Relaxed structures: Fm-3m CdF2(110) on P63mc AlN(11-20)

4 cells of CdF2(110) on 3 of AlN(11-20), with [001] along [1-100]; the film is strained by −0.1% and −1.9% in the plane and +1.5% along its normal. The learned potential PET-MAD placed the film on the substrate, for up to three pairs of terminations. DFT then relaxed up to 6 Å on each side of the interface, with the rest of the substrate held and the rest of the film rigid, and the same atoms of each slab alone.

The interface (72 Al, 40 Cd, 80 F and 72 N atoms), relaxed in r2SCAN+rVV10:
264
Lattice="0 5.3721 0 -14.9154 0 0 0 0 50.4" pbc="T T F"
N -11.808 0.896 7.058
N -6.837 0.896 7.058
N -1.865 0.896 7.058
N -14.293 4.478 7.059
N -9.321 4.478 7.059
N -4.349 4.478 7.059
Al -10.046 0.734 7.229
Al -5.074 0.734 7.229
Al -0.102 0.734 7.229
Al -12.53 4.64 7.226
Al -7.559 4.64 7.226
Al -2.587 4.64 7.226
Al -12.428 1.804 8.541
Al -7.456 1.804 8.541
Al -2.484 1.804 8.541
Al -9.943 3.568 8.54
Al -4.971 3.568 8.54
Al 0.001 3.568 8.54
N -14.324 1.79 8.579
N -9.353 1.79 8.579
N -4.381 1.79 8.579
N -11.838 3.582 8.577
N -6.867 3.582 8.577
N -1.895 3.582 8.577
N -11.853 0.905 10.134
N -6.881 0.905 10.134
N -1.909 0.905 10.134
N -14.338 4.468 10.134
N -9.366 4.468 10.134
N -4.395 4.468 10.134
Al -9.953 0.891 10.153
Al -4.981 0.891 10.153
Al -0.009 0.891 10.153
Al -12.438 4.482 10.152
Al -7.466 4.482 10.152
Al -2.494 4.482 10.152
N -14.333 1.79 11.687
Al -12.438 1.794 11.689
N -9.361 1.79 11.687
Al -7.466 1.794 11.689
N -4.39 1.79 11.687
Al -2.494 1.794 11.689
N -11.848 3.582 11.686
Al -9.952 3.579 11.688
N -6.876 3.582 11.686
Al -4.98 3.579 11.688
N -1.904 3.582 11.686
Al -0.009 3.579 11.688
N -11.849 0.895 13.235
Al -9.952 0.895 13.235
N -6.878 0.895 13.235
Al -4.98 0.895 13.235
N -1.906 0.895 13.235
Al -0.008 0.895 13.235
N -14.335 4.477 13.235
Al -12.438 4.477 13.235
N -9.364 4.477 13.235
Al -7.466 4.477 13.235
N -4.392 4.477 13.235
Al -2.494 4.477 13.235
N -14.335 1.791 14.786
Al -12.438 1.791 14.786
N -9.364 1.791 14.786
Al -7.466 1.791 14.786
N -4.392 1.791 14.786
Al -2.494 1.791 14.786
N -11.849 3.581 14.786
Al -9.952 3.581 14.786
N -6.878 3.581 14.786
Al -4.98 3.581 14.786
N -1.906 3.581 14.786
Al -0.008 3.581 14.786
N -11.849 0.895 16.337
Al -9.952 0.895 16.337
N -6.878 0.895 16.337
Al -4.98 0.895 16.337
N -1.906 0.895 16.337
Al -0.008 0.895 16.337
N -14.335 4.477 16.337
Al -12.438 4.477 16.337
N -9.364 4.477 16.337
Al -7.466 4.477 16.337
N -4.392 4.477 16.337
Al -2.494 4.477 16.337
N -14.335 1.791 17.887
Al -12.438 1.791 17.887
N -9.364 1.791 17.887
Al -7.466 1.791 17.887
N -4.392 1.791 17.887
Al -2.494 1.791 17.887
N -11.849 3.581 17.887
Al -9.952 3.581 17.887
N -6.878 3.581 17.887
Al -4.98 3.581 17.887
N -1.906 3.581 17.887
Al -0.008 3.581 17.887
N -11.846 0.883 19.433
N -6.885 0.883 19.442
Al -4.985 0.895 19.435
N -1.907 0.893 19.431
Al -0.009 0.9 19.441
N -14.335 4.483 19.431
Al -12.439 4.467 19.44
N -9.361 4.459 19.448
Al -7.465 4.46 19.449
N -4.398 4.478 19.435
Al -2.498 4.476 19.441
Al -9.95 0.882 19.45
N -9.369 1.749 21.035
N -14.338 1.807 20.991
Al -12.438 1.766 20.982
Al -7.472 1.758 20.999
N -4.401 1.793 20.983
Al -2.5 1.789 20.972
Al -9.955 3.547 20.986
N -11.847 3.554 20.982
N -6.882 3.553 21.009
Al -4.98 3.582 20.982
N -1.917 3.582 20.989
Al -0.02 3.596 20.974
N -11.849 0.832 22.522
N -6.878 0.832 22.548
Al -4.984 0.902 22.542
N -1.915 0.874 22.511
Al -12.443 4.432 22.546
N -14.323 4.537 22.497
N -4.393 4.505 22.521
Al -9.958 0.832 22.613
Al -0.035 0.935 22.557
N -9.36 4.419 22.557
Al -7.475 4.422 22.58
Al -2.49 4.461 22.589
Al -12.535 1.724 23.996
Al -7.487 1.722 24.045
N -4.367 1.879 23.999
Al -2.521 1.857 23.955
N -11.833 3.427 24.006
Al -9.997 3.422 23.987
Al -4.992 3.608 24.012
Al -0.053 3.65 23.965
N -14.368 1.882 24.072
N -6.856 3.473 24.093
N -1.865 3.541 24.075
N -9.327 1.71 24.178
F -11.994 0.847 25.401
F -2.222 0.884 25.463
F -9.63 4.258 25.494
F -14.38 4.434 25.469
F -4.568 4.418 25.502
F -6.931 0.926 25.561
Cd -4.547 1.582 26.095
Cd -0.353 2.064 26.11
Cd -12.13 3.718 26.122
Cd -7.369 3.768 26.164
Cd -9.861 1.059 26.375
F -13.456 2.213 27.331
F -3.199 2.705 27.442
Cd -2.599 4.771 27.352
F -10.934 2.533 27.543
F -5.801 2.766 27.543
F -8.294 2.257 27.615
F -8.458 4.969 27.618
F -0.665 3.714 27.72
F -11.898 5.046 27.788
F -4.59 0.263 27.872
F -1.037 0.947 27.902
Cd -13.966 0.032 28.078
Cd -6.727 0.715 28.185
F -2.685 4.275 29.636
Cd -11.907 2.757 29.693
Cd -4.505 2.931 29.713
F -6.478 4.426 29.659
F -13.879 1.417 29.812
F -10.098 1.46 29.821
Cd -0.889 2.745 29.801
Cd -8.462 2.961 29.821
F -13.855 4.027 29.794
F -10.225 4.186 29.838
F -2.763 1.582 29.899
F -6.45 1.833 29.999
Cd -13.895 0.145 31.703
Cd -10.167 0.145 31.703
Cd -6.438 0.145 31.703
Cd -2.709 0.145 31.703
F -12.031 1.499 31.703
F -8.302 1.499 31.703
F -4.573 1.499 31.703
F -0.845 1.499 31.703
F -12.031 4.165 31.703
F -8.302 4.165 31.703
F -4.573 4.165 31.703
F -0.845 4.165 31.703
F -13.896 1.478 33.634
F -10.167 1.478 33.634
F -6.438 1.478 33.634
F -2.709 1.478 33.634
Cd -12.031 2.832 33.634
Cd -8.302 2.832 33.634
Cd -4.573 2.832 33.634
Cd -0.844 2.832 33.634
F -13.896 4.185 33.634
F -10.167 4.185 33.634
F -6.438 4.185 33.634
F -2.709 4.185 33.634
Cd -13.895 0.145 35.565
Cd -10.167 0.145 35.565
Cd -6.438 0.145 35.565
Cd -2.709 0.145 35.565
F -12.031 1.499 35.565
F -8.302 1.499 35.565
F -4.573 1.499 35.565
F -0.845 1.499 35.565
F -12.031 4.165 35.565
F -8.302 4.165 35.565
F -4.573 4.165 35.565
F -0.845 4.165 35.565
F -13.896 1.478 37.495
F -10.167 1.478 37.495
F -6.438 1.478 37.495
F -2.709 1.478 37.495
Cd -12.031 2.832 37.496
Cd -8.302 2.832 37.496
Cd -4.573 2.832 37.496
Cd -0.844 2.832 37.496
F -13.896 4.185 37.495
F -10.167 4.185 37.495
F -6.438 4.185 37.495
F -2.709 4.185 37.495
Cd -13.892 0.146 39.387
Cd -10.163 0.146 39.387
Cd -6.434 0.146 39.387
Cd -2.705 0.146 39.387
F -12.028 1.501 39.421
F -8.299 1.501 39.421
F -4.57 1.501 39.421
F -0.841 1.501 39.421
F -12.026 4.161 39.419
F -8.297 4.161 39.419
F -4.568 4.161 39.419
F -0.839 4.161 39.419
F -13.894 1.498 41.298
F -10.165 1.498 41.298
F -6.437 1.498 41.298
F -2.708 1.498 41.298
F -13.894 4.165 41.301
F -10.165 4.165 41.301
F -6.436 4.165 41.301
F -2.707 4.165 41.301
Cd -12.03 2.832 41.435
Cd -8.301 2.832 41.435
Cd -4.572 2.832 41.435
Cd -0.843 2.832 41.435
Cd -13.897 0.146 43.115
Cd -10.168 0.146 43.115
Cd -6.439 0.146 43.115
Cd -2.71 0.146 43.115
F -12.035 1.43 43.31
F -8.306 1.43 43.31
F -4.578 1.43 43.31
F -0.849 1.43 43.31
F -12.032 4.233 43.309
F -8.303 4.233 43.309
F -4.574 4.233 43.309
F -0.845 4.233 43.309

The strained slab of Fm-3m CdF2(110) alone (40 Cd and 80 F atoms), relaxed in r2SCAN+rVV10:
120
Lattice="0 5.3721 0 -14.9154 0 0 0 0 30.72" pbc="T T F"
F -13.873 1.415 6.664
F -10.143 1.415 6.665
F -6.414 1.415 6.666
F -2.686 1.415 6.665
F -13.872 3.984 6.663
F -10.144 3.984 6.665
F -6.415 3.984 6.665
F -2.687 3.984 6.664
Cd -12.008 2.699 6.852
Cd -8.279 2.699 6.853
Cd -4.55 2.699 6.853
Cd -0.822 2.699 6.852
Cd -13.873 0.013 8.543
Cd -10.143 0.013 8.543
Cd -6.415 0.013 8.544
Cd -2.687 0.013 8.544
F -12.009 1.347 8.657
F -8.279 1.347 8.657
F -4.55 1.347 8.657
F -0.822 1.347 8.657
F -12.009 4.051 8.656
F -8.279 4.051 8.657
F -4.551 4.051 8.657
F -0.823 4.051 8.657
F -13.873 1.341 10.535
F -10.144 1.342 10.536
F -6.415 1.341 10.536
F -2.687 1.342 10.536
F -13.873 4.057 10.535
F -10.144 4.056 10.536
F -6.416 4.057 10.536
F -2.687 4.056 10.536
Cd -12.009 2.699 10.574
Cd -8.28 2.699 10.574
Cd -4.551 2.699 10.574
Cd -0.822 2.699 10.574
Cd -13.874 0.013 12.466
Cd -10.145 0.013 12.466
Cd -6.417 0.013 12.466
Cd -2.688 0.013 12.466
F -12.01 1.367 12.466
F -8.281 1.367 12.466
F -4.552 1.367 12.466
F -0.824 1.367 12.466
F -12.01 4.032 12.466
F -8.281 4.032 12.466
F -4.552 4.032 12.466
F -0.823 4.032 12.466
F -13.874 1.346 14.397
F -10.146 1.346 14.397
F -6.417 1.346 14.397
F -2.688 1.346 14.397
Cd -12.01 2.699 14.397
Cd -8.281 2.699 14.397
Cd -4.552 2.699 14.397
Cd -0.823 2.699 14.397
F -13.874 4.053 14.397
F -10.146 4.053 14.397
F -6.417 4.053 14.397
F -2.688 4.053 14.397
Cd -13.874 0.013 16.328
Cd -10.145 0.013 16.328
Cd -6.417 0.013 16.328
Cd -2.688 0.013 16.328
F -12.01 1.367 16.328
F -8.281 1.367 16.328
F -4.552 1.367 16.328
F -0.824 1.367 16.328
F -12.01 4.032 16.328
F -8.281 4.032 16.328
F -4.552 4.032 16.328
F -0.823 4.032 16.328
F -13.874 1.346 18.259
F -10.146 1.346 18.259
F -6.417 1.346 18.259
F -2.688 1.346 18.259
Cd -12.01 2.699 18.259
Cd -8.281 2.699 18.259
Cd -4.552 2.699 18.259
Cd -0.823 2.699 18.259
F -13.874 4.053 18.259
F -10.146 4.053 18.259
F -6.417 4.053 18.259
F -2.688 4.053 18.259
Cd -13.871 0.013 20.15
Cd -10.142 0.013 20.15
Cd -6.413 0.013 20.15
Cd -2.684 0.013 20.15
F -12.007 1.369 20.184
F -8.278 1.369 20.184
F -4.549 1.369 20.184
F -0.82 1.369 20.184
F -12.005 4.029 20.182
F -8.276 4.029 20.182
F -4.547 4.029 20.182
F -0.818 4.029 20.182
F -13.873 1.366 22.062
F -10.144 1.366 22.062
F -6.415 1.366 22.062
F -2.687 1.366 22.062
F -13.873 4.033 22.065
F -10.144 4.033 22.065
F -6.415 4.033 22.065
F -2.686 4.033 22.065
Cd -12.009 2.7 22.198
Cd -8.28 2.7 22.198
Cd -4.551 2.7 22.198
Cd -0.822 2.7 22.198
Cd -13.876 0.014 23.878
Cd -10.147 0.014 23.878
Cd -6.418 0.014 23.878
Cd -2.689 0.014 23.878
F -12.014 1.298 24.073
F -8.285 1.298 24.073
F -4.557 1.298 24.073
F -0.828 1.298 24.073
F -12.01 4.101 24.073
F -8.281 4.101 24.073
F -4.553 4.101 24.073
F -0.824 4.101 24.073
